Mg6Si2N (Fm-3m)

The starting structure is a guess, made by putting other elements into a known structure and scaling its cell.

The geometry is from r2SCAN (VASP, 520 eV cutoff) under symmetry constraints. Single-point runs followed with the hybrid HSE06 (VASP). Values from PBEsol (VASP) and the machine-learned potential PET-OMAD-S follow a separate relaxation.

Computing times, on virtual CPUs of a shared AMD EPYC server
Method | k-points | One run
r2SCAN (VASP) | 7×7×7 | not given
r2SCAN (GPAW) | 7×7×7 | 13 min on 8 CPUs
PBEsol (VASP) | 7×7×7 | not given
LAK (VASP) | 7×7×7 | not given
r2SCAN-L (VASP) | 7×7×7 | not given
HSE06 (VASP) | 6×6×6 | not given
PET-OMAD-S | n/a | under 1 s on 1 CPU
One run is the wall time to compute the 9-atom cell from scratch, at fixed geometry with those k-points, plus any analysis of its bands, orbitals and charges, which differs between methods. HSE06 (VASP) takes its exact exchange from every second k-point along each axis.

HSE06 tends to make a metal's bands too wide and its moments too large, so a GGA is often nearer to measurement. The density of states is a broadened average over interpolated bands, and can be 20% or more from the value at the Fermi level itself.

Property | r2SCAN | HSE06 | PBEsol | PET-OMAD-S
Formation energy (eV/atom) | −0.290 | n/a | −0.276 | −0.267
Volume per atom (Å³) | 16.73 | n/a | 16.73 | 16.75
Bulk modulus (GPa) | n/a | n/a | 67 | 62
Density of states at E_F (states/eV per atom) | 0.41 | 0.32 | 0.43 | n/a
Shear modulus (GPa) | n/a | n/a | 43 | 41
Debye temperature from elasticity (K) | n/a | n/a | 550 | 535
Highest phonon at Γ (cm⁻¹) | n/a | n/a | 538 | 547

It has no band gap in r2SCAN, and the states at the Fermi level are mainly Si p. It has none in HSE06 either.

At 0 K, PBEsol finds no imaginary vibration at the zone centre.

The crystal is cubic (Fm-3m). Its primitive cell in POSCAR format:
Mg6Si2N
1.0
0 4.2223 4.2223
4.2223 0 4.2223
4.2223 4.2223 0
N Mg Si
1 6 2
Direct
0 0 0
0.7534 0.2466 0.2466
0.2466 0.7534 0.7534
0.2466 0.7534 0.2466
0.7534 0.2466 0.7534
0.2466 0.2466 0.7534
0.7534 0.7534 0.2466
0.25 0.25 0.25
0.75 0.75 0.75